Relaxed point defects in BiTeNb6 (Pm-3)

Each is one defect in a periodic cell, named by the atoms that it adds and removes. Nearby atoms may have rearranged, and its site needn't be the most stable one. Unless it was free, the lattice is the bulk crystal's, which may come from another functional.

One interstitial H atom (BiHNb6Te), relaxed in r2SCAN with the lattice free:
9
Lattice="-5.3385 0 0 0 0 5.3417 5.3385 5.3638 5.3416" pbc="T T T"
Nb -3.971 0.079 2.621
Nb -1.358 0.079 2.621
Nb 0.005 2.658 3.958
Bi -5.334 0.003 5.292
Nb -2.665 1.372 5.292
Nb 2.674 4.025 5.292
Nb 0.005 2.658 6.625
Te 2.674 2.708 7.963
H 0.005 4.063 7.963
